Relaxed surfaces of YB (R-3m)

Miller indices refer to the conventional cell with roughly a = 3.3 Å, c = 21.4 Å. A slab's termination, or an adsorbate's site, needn't be the most stable one. Unless it was free, the lattice is the bulk crystal's, which may come from another functional.

A (0001) slab (4 B and 4 Y atoms), relaxed in r2SCAN+D4:
8
Lattice="3.3391 0 0 -1.6695 2.8917 0 0 0 26.0979" pbc="T T F"
Y 0 0 7.647
B 1.67 0.964 9.515
B 0 1.928 9.522
Y 0 0 11.385
Y 0 1.928 14.713
B 0 0 16.576
B 1.67 0.964 16.583
Y 0 1.928 18.451

A (01-12) slab (12 B and 12 Y atoms), relaxed in r2SCAN+D4:
24
Lattice="3.3391 0 0 0 7.3237 0 0 0 31.0559" pbc="T T F"
Y 0 1.239 7.305
B 1.67 7.21 8.439
B 0 6.92 9.222
Y 1.67 4.873 9.315
Y 1.67 1.207 10.483
B 0 6.371 10.927
B 1.67 6.088 11.819
Y 0 4.075 12.223
Y 0 0.304 13.251
B 1.67 5.585 13.688
B 0 5.294 14.602
Y 1.67 3.241 15.008
Y 1.67 6.84 16.048
B 0 4.787 16.454
B 1.67 4.496 17.368
Y 0 2.452 17.805
Y 0 6.006 18.833
B 1.67 3.992 19.237
B 0 3.709 20.129
Y 1.67 1.549 20.573
Y 1.67 5.207 21.741
B 0 3.161 21.834
B 1.67 2.87 22.617
Y 0 1.517 23.751

A (0 1 -1 11) slab (14 B and 14 Y atoms), relaxed in r2SCAN+D4:
28
Lattice="3.3391 0 0 1.6695 12.7414 0 0 0 26.4237" pbc="T T F"
Y 3.339 10.969 7.753
B 1.67 0.579 8.624
Y 3.339 2.39 8.813
B 1.67 12.568 8.988
Y 1.67 8.357 9.198
B 1.67 10.953 9.838
B 3.339 10.119 10.293
Y 3.339 5.855 10.854
Y 1.67 0.048 11.004
B 3.339 8.491 11.322
B 1.67 7.705 11.856
Y 1.67 3.533 12.44
Y 1.67 10.302 12.357
B 1.67 6.142 12.937
B 3.339 5.333 13.487
Y 3.339 7.943 13.984
Y 3.339 1.174 14.067
B 3.339 3.77 14.568
B 1.67 2.985 15.102
Y 3.339 11.428 15.42
Y 1.67 5.62 15.57
B 1.67 1.356 16.131
B 3.339 0.523 16.586
Y 3.339 3.119 17.226
B 1.67 11.649 17.436
Y 1.67 9.085 17.61
B 3.339 10.897 17.8
Y 1.67 0.507 18.671

A (1 0 -1 10) slab (14 B and 14 Y atoms), relaxed in r2SCAN+D4:
28
Lattice="3.3391 0 0 0 11.9512 0 0 0 26.8582" pbc="T T F"
Y 0 0.845 7.735
B 0 10.411 8.503
Y 1.67 8.582 8.613
B 1.67 11.147 8.898
Y 1.67 3.414 9.28
B 1.67 0.775 9.821
B 0 1.59 10.306
Y 0 10.85 10.906
Y 0 5.825 11.062
B 0 3.159 11.383
B 1.67 3.911 11.966
Y 1.67 1.299 12.381
Y 1.67 8.061 12.806
B 1.67 5.451 13.12
B 0 6.211 13.738
Y 0 3.601 14.053
Y 0 10.362 14.477
B 0 7.751 14.892
B 1.67 8.502 15.475
Y 1.67 5.837 15.796
Y 1.67 0.811 15.952
B 1.67 10.071 16.552
B 0 10.886 17.037
Y 0 8.248 17.578
B 0 0.515 17.96
Y 0 3.079 18.246
B 1.67 1.251 18.355
Y 1.67 10.816 19.123

A (01-18) slab (14 B and 14 Y atoms), relaxed in r2SCAN+D4:
28
Lattice="3.3391 0 0 0 10.4587 0 0 0 27.8196" pbc="T T F"
Y 0 2.883 7.702
Y 1.67 7.153 8.129
B 0 5.339 8.211
B 1.67 4.645 8.682
Y 1.67 0.506 9.532
B 1.67 3.182 9.778
B 0 2.421 10.34
Y 0 5.168 10.644
Y 0 8.766 11.514
B 0 0.988 11.587
B 1.67 0.273 12.224
Y 1.67 2.937 12.392
Y 1.67 6.691 13.559
B 1.67 9.34 13.58
B 0 8.638 14.24
Y 0 0.828 14.26
Y 0 4.583 15.427
B 0 7.246 15.596
B 1.67 6.532 16.232
Y 1.67 9.212 16.306
Y 1.67 2.352 17.175
B 1.67 5.098 17.48
B 0 4.337 18.041
Y 0 7.013 18.287
B 0 2.875 19.138
B 1.67 2.18 19.609
Y 0 0.367 19.691
Y 1.67 4.637 20.117

A (10-17) slab (14 B and 14 Y atoms), relaxed in r2SCAN+D4:
28
Lattice="3.3391 0 0 -1.6695 9.7697 0 0 0 28.5625" pbc="T T F"
Y 1.67 2.916 7.794
Y 1.67 8.361 7.854
B 1.67 0.41 8.072
B 0 1.056 8.596
B 0 2.421 9.821
Y 0 5.097 9.807
Y 1.67 0.371 10.512
B 1.67 3.119 10.462
B 1.67 4.462 11.811
Y 1.67 7.114 11.948
Y 0 2.439 12.468
B 0 5.101 12.518
B 0 6.45 13.92
Y 0 9.11 14.04
Y 1.67 4.438 14.523
B 1.67 7.098 14.642
B 1.67 8.447 16.045
Y 0 1.34 16.095
Y 0 6.434 16.615
B 0 9.086 16.752
B 1.67 0.659 18.101
Y 1.67 3.407 18.051
B 0 1.358 18.742
Y 1.67 8.451 18.756
B 0 2.722 19.967
B 1.67 3.368 20.491
Y 0 5.187 20.708
Y 1.67 0.862 20.768

A (2 1 -3 16) slab (26 B and 26 Y atoms), relaxed in r2SCAN+D4:
52
Lattice="8.8344 0 0 3.7862 9.1596 0 0 0 26.9492" pbc="T T F"
Y 8.857 0.974 7.729
Y 5.7 2.199 8.504
Y 7.01 7.36 8.67
B 8.95 8.96 8.681
B 10.582 9.135 8.771
B 1.922 0.254 9.348
Y 2.484 2.792 9.323
B 3.798 0.523 9.547
Y 3.715 7.637 9.747
B 7.599 0.961 10.049
Y 8.215 3.517 10.142
B 0.649 1.144 10.298
B 4.402 1.658 10.85
Y 5.06 4.236 10.998
Y 9.477 8.369 10.978
B 6.333 1.892 11.13
B 1.268 2.323 11.654
Y 6.312 9.027 11.732
B 3.147 2.551 11.944
Y 10.735 4.892 11.884
B 6.942 3.037 12.493
Y 8.209 0.631 12.553
Y 7.577 5.597 12.692
B 8.831 3.241 12.776
B 3.786 3.713 13.329
Y 5.072 1.348 13.416
Y 4.393 6.303 13.533
B 5.68 3.938 13.62
B 9.469 4.411 14.173
Y 1.888 2.054 14.257
Y 10.091 7.021 14.396
B 2.523 4.614 14.456
B 6.318 5.1 15.005
Y 7.565 2.759 15.065
Y 6.94 7.783 15.217
B 8.198 5.329 15.295
B 3.132 5.759 15.819
Y 4.406 3.415 15.951
Y 3.774 8.442 15.972
B 5.063 5.993 16.099
B 8.817 6.507 16.651
Y 10.085 4.134 16.807
B 10.701 6.69 16.9
Y 5.75 0.014 17.202
B 5.667 7.128 17.402
Y 6.981 4.859 17.626
B 7.544 7.397 17.601
B 11.503 7.676 18.178
Y 2.455 0.291 18.28
B 4.302 7.851 18.268
Y 3.766 5.452 18.445
Y 9.443 6.678 19.221

A (1 2 -3 17) slab (26 B and 26 Y atoms), relaxed in r2SCAN+D4:
52
Lattice="8.8344 0 0 3.1551 9.3957 0 0 0 26.8012" pbc="T T F"
Y 5.7 5.647 7.762
Y 2.559 4.396 8.493
B 3.643 6.604 8.837
B 10.836 6.777 8.756
Y 8.894 8.364 8.769
Y 8.158 3.777 9.279
B 7.601 6.306 9.411
B 9.484 6.014 9.581
Y 5.622 8.04 9.886
Y 5.063 3.005 10.088
B 4.449 5.558 10.086
B 6.334 5.356 10.32
Y 1.872 2.288 10.94
B 10.088 4.856 10.854
B 3.186 4.585 11.12
Y 2.564 7.304 11.058
Y 7.554 1.551 11.749
B 6.955 4.154 11.655
Y 8.218 6.582 11.794
B 8.813 3.891 11.916
Y 4.429 0.826 12.513
B 3.787 3.41 12.463
Y 5.048 5.798 12.601
B 5.682 3.179 12.724
B 9.448 2.699 13.262
Y 1.289 0.098 13.383
Y 1.866 5.063 13.419
B 2.542 2.463 13.54
B 6.308 1.983 14.077
Y 10.096 8.759 14.2
B 8.202 1.751 14.338
Y 7.56 4.335 14.289
B 3.177 1.271 14.885
Y 6.927 7.975 15.007
B 5.035 1.008 15.146
Y 4.435 3.611 15.052
B 8.803 0.577 15.681
Y 3.746 7.254 15.744
B 1.901 0.306 15.947
Y 1.283 2.874 15.862
B 8.811 9.201 16.481
Y 6.927 2.157 16.713
B 10.696 8.999 16.715
Y 9.523 6.518 16.915
B 5.661 8.543 17.22
B 7.543 8.252 17.391
Y 3.832 1.385 17.523
Y 6.251 6.194 18.032
B 4.309 7.78 18.045
B 11.502 7.953 17.964
Y 0.596 0.766 18.309
Y 9.444 8.911 19.04

A (02-27) slab (16 B and 16 Y atoms), relaxed in r2SCAN+D4:
32
Lattice="3.3391 0 0 1.6695 15.6591 0 0 0 25.4344" pbc="T T F"
Y 3.339 1.288 7.306
B 3.339 15.379 8.134
Y 3.339 12.924 8.563
Y 3.339 8.682 8.669
B 1.67 14.936 8.844
B 1.67 7.016 9.398
Y 1.67 4.51 9.798
B 3.339 6.529 10.096
Y 1.67 0.577 10.406
B 1.67 14.038 10.398
Y 1.67 11.497 11.147
B 3.339 13.57 11.202
B 3.339 5.634 11.691
Y 1.67 7.759 11.702
Y 3.339 3.128 12.505
B 1.67 5.183 12.509
B 3.339 12.698 12.926
Y 1.67 14.754 12.929
Y 3.339 10.123 13.732
B 1.67 12.248 13.743
B 1.67 4.312 14.232
Y 3.339 6.385 14.287
Y 1.67 1.645 15.028
B 3.339 3.843 15.037
B 1.67 11.353 15.339
Y 3.339 13.371 15.636
B 3.339 10.866 16.036
B 3.339 2.946 16.591
Y 1.67 9.199 16.765
Y 1.67 4.958 16.871
B 1.67 2.503 17.301
Y 3.339 0.935 18.129

A (01-15) slab (14 B and 14 Y atoms), relaxed in r2SCAN+D4:
28
Lattice="3.3391 0 0 1.6695 8.5527 0 0 0 30.4151" pbc="T T F"
Y 3.339 5.11 7.659
B 1.67 3.329 8.104
Y 1.67 0.79 8.155
B 3.339 2.745 8.698
B 3.339 1.572 10.108
Y 1.67 3.706 10.506
Y 1.67 7.485 10.487
B 1.67 0.971 10.842
B 3.339 8.428 12.419
Y 3.339 1.952 12.727
Y 3.339 5.808 12.98
B 1.67 7.875 13.188
B 1.67 6.8 14.812
Y 1.67 0.308 15.082
Y 1.67 4.166 15.333
B 3.339 6.227 15.603
B 3.339 5.152 17.228
Y 1.67 7.218 17.435
Y 3.339 2.523 17.688
B 1.67 4.599 17.996
B 1.67 3.503 19.573
Y 1.67 0.768 19.909
Y 3.339 5.542 19.928
B 3.339 2.903 20.307
B 3.339 1.729 21.717
B 1.67 1.145 22.311
Y 1.67 3.684 22.26
Y 1.67 7.917 22.756

A (10-11) slab (12 B and 12 Y atoms), relaxed in r2SCAN+D4:
24
Lattice="3.3391 0 0 -1.6695 7.1309 0 0 0 31.9865" pbc="T T F"
Y 0 5.136 7.505
B 1.67 6.378 8.738
B 0 6.61 9.544
Y 0 1.511 9.778
Y 1.67 4.909 10.667
B 0 7.033 11.282
B 0 0.074 12.206
Y 1.67 2.07 12.784
Y 0 5.565 13.484
B 0 0.453 14.1
B 1.67 0.6 15.049
Y 0 2.621 15.658
Y 1.67 6.074 16.328
B 1.67 0.963 16.937
B 0 1.11 17.887
Y 1.67 3.13 18.503
Y 0 6.624 19.202
B 0 1.49 19.78
B 1.67 1.662 20.704
Y 0 3.785 21.32
Y 0 0.053 22.209
B 1.67 2.084 22.443
B 0 2.317 23.249
Y 1.67 3.558 24.482

A (21-31) slab (20 B and 20 Y atoms), relaxed in r2SCAN+D4:
40
Lattice="7.3237 0 0 -2.2836 8.5341 0 0 0 26.023" pbc="T T F"
Y 4.637 5.17 7.428
Y 1.217 0.312 8.261
B 6.038 3.451 8.395
B 6.559 1.901 8.588
Y 3.137 8.046 8.67
B 5.281 6.61 9.254
Y 0.927 3.57 9.459
B 5.831 4.799 9.568
Y 4.468 2.464 9.961
B 6.905 1.178 10.2
B 5.141 7.883 10.526
Y 0.147 6.601 10.555
Y 3.813 5.6 10.987
B -1.098 4.28 11.229
B -0.591 2.429 11.603
Y 1.711 1.117 11.695
Y 5.463 0.147 12.125
B -1.8 7.347 12.294
B -1.293 5.546 12.648
Y 1.021 4.188 12.805
Y 4.78 3.244 13.218
B -0.229 1.885 13.375
B 0.277 0.085 13.729
Y 0.338 7.284 13.898
Y 4.091 6.314 14.328
B -0.931 5.002 14.42
B -0.425 3.151 14.794
Y 1.988 1.832 15.036
Y 5.654 0.831 15.468
B -1.623 8.083 15.497
B -1.104 6.253 15.823
Y 1.333 4.967 16.062
B -0.03 2.632 16.455
Y 4.874 3.862 16.564
B 0.521 0.821 16.769
B -0.758 5.531 17.435
Y 0.381 7.92 17.353
B -0.236 3.98 17.628
Y 4.584 7.12 17.762
Y 1.164 2.261 18.595

A (10-14) slab (12 B and 12 Y atoms), relaxed in r2SCAN+D4:
24
Lattice="3.3391 0 0 0 8.049 0 0 0 28.8502" pbc="T T F"
Y 1.67 2.348 7.522
B 0 4.047 8.158
Y 0 6.564 8.379
B 1.67 4.573 8.802
B 1.67 5.615 10.291
Y 0 3.477 10.518
Y 1.67 0.124 10.919
B 0 6.125 11.09
B 0 7.121 12.732
Y 1.67 5.015 12.871
Y 0 1.611 13.505
B 1.67 7.566 13.581
B 1.67 0.483 15.269
Y 0 6.438 15.345
Y 1.67 3.034 15.979
B 0 0.928 16.118
B 0 1.924 17.761
Y 1.67 7.925 17.931
Y 0 4.572 18.332
B 1.67 2.434 18.559
B 1.67 3.476 20.048
Y 0 1.485 20.471
B 0 4.002 20.692
Y 1.67 5.701 21.328

A (2 1 -3 13) slab (24 B and 24 Y atoms), relaxed in r2SCAN+D4:
48
Lattice="8.7141 0 0 1.9192 8.6234 0 0 0 26.4569" pbc="T T F"
Y 2.988 8.341 7.675
Y 8.172 5.848 8.386
B 9.357 3.612 8.519
B 9.15 1.987 8.596
Y 2.875 2.572 8.582
B 1.692 6.705 9.208
Y 7.16 0.417 9.441
B 1.533 4.817 9.436
Y 4.043 5.607 9.453
B 1.086 1.017 9.973
B 2.737 7.775 10.245
Y 5.334 8.465 10.315
Y 8.419 3.276 10.735
B 2.373 4.01 10.845
B 2.149 2.076 11.157
Y 4.69 2.841 11.291
Y 9.674 6.252 11.55
B 3.629 6.944 11.725
B 3.415 5.074 12.034
Y 5.985 5.789 12.169
Y 0.368 0.556 12.436
B 2.995 1.264 12.627
B 4.683 8.008 12.924
Y 5.347 0.117 13.068
Y 1.69 3.489 13.389
B 4.274 4.221 13.533
B 4.042 2.342 13.83
Y 6.669 3.05 14.021
Y 2.971 6.439 14.288
B 5.541 7.155 14.423
B 5.327 5.285 14.732
Y 7.996 5.977 14.907
Y 2.347 0.764 15.166
B 4.888 1.53 15.3
B 6.583 8.219 15.612
Y 7.332 0.33 15.722
Y 3.623 3.764 16.142
B 6.219 4.454 16.212
B 5.952 2.588 16.484
Y 8.591 3.189 17.016
Y 4.913 6.622 17.004
B 7.423 7.412 17.021
B 7.265 5.524 17.249
Y 4.162 1.034 17.875
B 6.601 1.618 17.861
B 8.313 8.617 17.938
Y 9.498 6.381 18.071
Y 5.968 3.888 18.782

A (1 1 -2 12) slab (18 B and 18 Y atoms), relaxed in r2SCAN+D4:
36
Lattice="5.7834 0 0 1.9278 9.722 0 0 0 27.5705" pbc="T T F"
Y 3.843 4.672 7.76
Y 0.96 3.104 8.88
B 1.81 5.482 9.113
B 5.878 5.477 9.117
Y 3.832 7.051 9.858
Y 3.839 2.042 10.039
B 2.869 4.493 10.216
B 4.827 4.492 10.21
Y 0.947 0.882 11.327
B 1.925 3.355 11.4
B 5.773 3.366 11.401
Y 6.742 5.942 11.462
Y 5.768 9.475 12.499
B 2.888 2.247 12.594
B 4.806 2.236 12.583
Y 3.844 4.795 12.624
Y 2.924 8.327 13.668
B 1.947 1.096 13.781
B 5.764 1.093 13.789
Y 0.931 3.585 13.903
Y 5.795 7.116 14.947
B 4.833 9.676 14.987
B 6.751 9.665 14.977
Y 3.871 2.437 15.071
Y 2.897 5.97 16.108
Y 0.981 1.308 16.243
B 3.866 8.546 16.17
B 1.93 8.557 16.17
B 4.812 7.42 17.36
B 6.77 7.419 17.354
Y 3.872 0.147 17.531
Y 5.807 4.861 17.713
B 2.046 6.43 18.457
B 3.761 6.435 18.454
Y 2.896 8.808 18.69
Y 5.796 7.24 19.811

A (13-47) slab (28 B and 28 Y atoms), relaxed in r2SCAN+D4:
56
Lattice="7.3237 0 0 0.7612 12.0151 0 0 0 25.9736" pbc="T T F"
Y 1.994 11.855 7.358
Y 1.236 3.205 8.009
Y 6.006 6.516 8.118
B 7.82 10.091 8.198
B 7.565 8.494 8.497
B 7.214 1.309 8.778
Y 1.868 6.452 9.046
Y 5.516 9.847 9.018
B 7.63 11.566 9.188
B 7.228 4.654 9.464
Y 4.848 1.12 9.602
B 6.912 2.752 9.893
B 7.112 7.883 10.128
Y 1.943 9.617 10.081
Y 4.846 4.343 10.423
B 6.873 6.033 10.587
Y 1.196 0.825 10.781
B 7.076 11.154 10.854
Y 4.786 7.529 11.276
B 6.8 9.282 11.374
Y 1.153 4.095 11.534
B 6.352 2.378 11.561
B 6.061 0.547 12.074
Y 4.782 10.833 12.112
B 6.339 5.607 12.344
Y 1.054 7.349 12.347
Y 4.043 2.067 12.85
B 6.063 3.811 12.818
Y 0.997 10.604 13.124
B 6.301 8.86 13.156
Y 3.986 5.323 13.627
B 6.025 7.065 13.63
B 5.542 0.11 13.9
Y 0.258 1.839 13.861
Y 3.887 8.577 14.44
B 6.011 10.294 14.412
B 5.564 3.39 14.6
Y 7.578 5.143 14.698
B 5.288 1.518 15.119
Y 3.844 11.847 15.192
B 5.491 6.639 15.386
Y 7.518 8.329 15.55
B 5.252 4.789 15.846
Y 3.097 3.055 15.892
B 5.452 9.92 16.081
Y 7.516 11.552 16.371
B 5.135 8.018 16.51
B 4.734 1.106 16.786
Y 3.172 6.22 16.928
Y 6.848 2.825 16.956
B 5.15 11.363 17.196
B 4.799 4.178 17.477
B 4.544 2.581 17.776
Y 6.358 6.156 17.855
Y 3.804 9.467 17.964
Y 3.046 0.816 18.616

A (11-29) slab (32 B and 32 Y atoms), relaxed in r2SCAN+D4:
64
Lattice="8.7141 0 0 1.2795 11.4959 0 0 0 26.211" pbc="T T F"
Y 3.403 0.586 7.948
Y 4.675 6.289 7.967
B 5.767 1.142 8.129
B 6.874 11.028 8.108
Y 7.333 3.09 8.242
Y 7.925 8.789 8.19
B 5.068 2.352 9.203
B 5.916 9.993 9.225
Y 2.786 3.644 9.3
B 5.322 4.177 9.281
B 5.74 8.181 9.287
Y 3.405 9.264 9.312
Y 7.141 5.999 10.037
Y 6.563 0.208 10.234
B 4.032 1.512 10.439
B 4.496 5.303 10.438
B 5.072 11.046 10.437
B 4.736 7.245 10.457
Y 1.495 0.839 10.626
Y 2.16 6.578 10.577
Y 5.826 3.215 11.522
Y 6.451 8.971 11.551
B 3.164 2.577 11.762
B 3.394 4.486 11.772
B 3.809 8.296 11.77
B 4.025 10.219 11.771
Y 0.812 3.779 11.979
Y 1.47 9.504 11.992
Y 4.46 0.497 12.848
Y 5.132 6.227 12.859
B 2.093 1.703 13.115
B 2.54 5.54 13.096
B 2.753 7.44 13.112
B 3.16 11.299 13.099
Y 8.216 1.016 13.352
Y 8.888 6.746 13.363
Y 3.821 3.464 14.232
Y 4.443 9.235 14.219
B 1.239 2.757 14.439
B 1.47 4.666 14.449
B 1.888 8.52 14.44
B 2.104 10.443 14.441
Y 7.521 4.028 14.689
Y 8.176 9.769 14.66
Y 2.474 0.665 15.634
Y 3.139 6.404 15.585
B 8.852 1.94 15.773
B 9.316 5.731 15.772
B 9.555 7.693 15.774
B 9.891 11.494 15.754
Y 6.784 7.035 15.977
Y 6.206 1.245 16.174
B 8.026 3.066 16.93
Y 1.847 3.599 16.911
Y 2.508 9.475 16.899
B 8.887 10.558 16.924
B 8.279 4.891 17.008
B 8.711 8.746 16.986
Y 6.014 4.153 17.969
Y 6.702 9.95 18.021
B 7.581 6.101 18.082
B 7.753 7.711 18.103
Y 8.672 0.954 18.244
Y 1.231 6.657 18.263

A (12-35) slab (20 B and 20 Y atoms), relaxed in r2SCAN+D4:
40
Lattice="7.3237 0 0 0.7612 8.8015 0 0 0 25.1716" pbc="T T F"
Y 0.416 0.6 7.396
Y 5.248 3.934 7.748
B 7.082 7.503 8.121
B 6.815 5.884 8.284
Y 1.104 3.767 8.646
B 6.456 1.958 8.941
Y 4.767 7.192 8.905
B 6.117 0.077 9.229
Y 4.067 1.569 9.85
B 6.363 5.125 9.859
Y 1.185 6.849 9.975
B 6.107 3.242 10.168
Y 0.395 1.221 10.942
B 6.331 8.333 10.858
Y 4.034 4.687 10.974
B 6.055 6.41 11.221
B 5.57 2.664 11.887
Y 7.624 4.396 12.031
Y 4.024 7.874 12.095
B 5.292 0.834 12.218
B 5.55 5.829 12.953
Y 3.217 2.267 13.141
Y 7.579 7.59 13.076
B 5.272 3.999 13.285
B 4.786 0.253 13.951
Y 6.807 1.976 14.198
Y 3.123 5.442 14.229
B 5.271 7.131 14.313
B 4.735 3.421 15.004
Y 3.094 8.615 15.197
B 4.478 1.538 15.313
Y 6.774 5.094 15.322
B 4.724 6.586 15.942
B 4.386 4.705 16.231
Y 6.835 8.272 16.267
Y 2.414 2.896 16.526
B 4.026 0.778 16.887
B 4.52 7.962 17.051
Y 5.594 2.729 17.424
Y 3.102 6.063 17.775

A (21-34) slab (20 B and 20 Y atoms), relaxed in r2SCAN+D4:
40
Lattice="7.3237 0 0 1.5224 8.7022 0 0 0 25.2959" pbc="T T F"
Y 6.632 8.427 7.477
Y 1.144 2.365 7.809
B 7.509 6.249 8.172
B 7.364 4.615 8.349
Y 5.34 2.914 8.693
Y 2.359 5.378 8.929
B 6.757 0.718 8.992
B 8.091 7.533 9.296
B 7.649 3.766 9.91
Y 3.135 8.461 9.946
Y 6.003 5.976 10.047
B 7.405 1.894 10.229
B 8.499 6.856 10.912
Y 5.363 0.355 11.016
Y 2.471 2.798 11.039
B 0.917 4.938 11.278
B 0.475 1.193 11.955
Y 6.241 3.394 12.082
Y 3.258 5.835 12.156
B 1.751 8.049 12.297
B 1.294 4.23 12.999
Y 7.11 6.444 13.14
Y 2.605 0.183 13.214
B 1.048 2.384 13.341
B 2.128 7.342 14.018
Y 6.375 0.779 14.257
Y 3.483 3.222 14.28
B 1.869 5.423 14.384
B 1.441 1.683 15.067
Y 4.365 6.303 15.249
Y 7.234 3.819 15.35
B 2.719 8.514 15.386
B 2.277 4.747 16
B 2.089 2.859 16.304
Y 8.009 6.901 16.367
Y 3.506 0.663 16.603
B 3.004 7.665 16.947
B 2.86 6.03 17.124
Y 0.378 1.212 17.487
Y 3.736 3.853 17.819

A (12-32) slab (20 B and 20 Y atoms), relaxed in r2SCAN+D4:
40
Lattice="8.049 0 0 -3.8934 7.796 0 0 0 25.7891" pbc="T T F"
Y 7.246 0.407 7.307
Y 4.177 4.266 8.16
B 1.018 1.726 8.287
B 1.845 3.137 8.464
Y 1.263 5.702 8.498
B 3.661 6.651 9.131
B 0.479 0.487 9.441
Y 3.161 1.204 9.389
Y -0.377 3.042 9.791
B 2.326 3.783 10.077
B 3.255 5.444 10.4
Y -2.243 6.197 10.459
Y 6.369 0.175 10.869
B 0.937 0.934 11.111
B 1.879 2.607 11.478
Y 4.419 3.385 11.592
Y 1.115 5.134 11.965
B 3.694 5.907 12.182
B -3.417 7.524 12.535
Y 3.014 0.537 12.719
Y -0.243 2.277 13.07
B 2.294 3.085 13.254
B 3.232 4.703 13.608
Y -2.238 5.476 13.824
Y 2.507 7.225 14.197
B 0.892 0.207 14.311
B 1.833 1.88 14.678
Y 4.45 2.638 14.92
Y 1.12 4.413 15.33
B 3.671 5.166 15.389
B 4.6 6.826 15.712
Y -0.746 7.568 15.998
B 2.291 2.326 16.348
Y -0.39 1.61 16.4
B 3.265 3.959 16.658
Y -2.386 4.908 17.291
B -2.968 7.472 17.325
B 1.752 1.088 17.503
Y 2.749 6.344 17.63
Y 3.574 2.407 18.482

A (11-29) slab (16 B and 16 Y atoms), relaxed in r2SCAN+D4 with the first 12 atoms held:
32
Lattice="5.7834 0 0 -0.9639 8.6606 0 0 0 25.9209" pbc="T T F"
Y 1.928 5.355 11.461
B 2.892 2.857 11.736
B 0.964 2.878 11.751
Y 1.928 0.379 12.026
Y 4.82 4.39 12.823
B 0 1.891 13.098
B 3.856 1.912 13.113
Y 3.856 8.074 13.388
Y 1.928 3.424 14.185
B 0.964 0.947 14.475
B 2.892 0.926 14.46
Y 0.964 7.109 14.75
Y 4.817 3.265 7.891
B 4.015 5.544 8.088
B -0.173 5.557 8.08
Y 1.92 6.972 8.161
B 0.991 4.77 9.127
B 2.857 4.763 9.123
Y 1.923 2.294 9.329
Y 4.822 6.457 10.205
B 0.011 3.816 10.401
B 3.846 3.838 10.412
Y 4.78 1.378 10.621
Y 4.842 2.431 15.635
B -0.956 8.628 15.788
B 2.874 8.645 15.8
Y 3.843 6.088 16.256
Y 1.935 1.506 16.943
B 0.054 7.749 16.954
B 1.865 7.74 16.952
Y 0.959 5.735 18.083
Y 3.861 8.602 18.3

A (2 1 -3 10) slab (22 B and 22 Y atoms), relaxed in r2SCAN+D4:
44
Lattice="8.049 0 0 -1.3852 8.7251 0 0 0 25.7535" pbc="T T F"
Y 1.198 0.135 7.625
Y 5.528 5.271 7.933
B 7.319 3.579 8.303
B 7.714 1.991 8.416
Y 1.704 3.442 8.642
B -0.959 6.845 9.064
Y 4.988 8.498 9.091
B -0.446 5.005 9.326
Y 1.583 6.644 9.531
B 0.465 1.313 9.881
B -0.497 8.193 10.177
Y 6.336 2.897 10.418
Y 2.972 1.08 10.523
B 0.482 4.55 10.812
B 0.937 2.676 11.151
Y 6.319 6.113 11.314
Y 3.012 4.331 11.515
B 0.455 7.725 11.751
B 0.917 5.904 12.08
Y 7.772 0.595 12.274
Y 3.008 7.534 12.471
B 1.86 2.2 12.724
B 2.296 0.376 13.029
Y -0.238 3.768 13.283
Y 4.433 1.982 13.479
B 1.854 5.398 13.673
B 2.316 3.577 14.002
Y -0.242 6.97 14.239
Y 4.5 5.189 14.44
B 1.833 8.626 14.602
B 2.288 6.751 14.941
Y 1.184 1.497 15.231
Y 4.484 8.404 15.335
B 3.268 3.108 15.577
B 3.69 1.263 15.873
Y 1.188 4.658 16.222
B 3.216 6.297 16.428
Y 5.832 2.804 16.663
B 3.729 4.456 16.69
Y 1.067 7.86 17.112
B 4.49 0.586 17.337
B 3.5 7.722 17.451
Y 5.291 6.031 17.82
Y 2.957 2.441 18.128
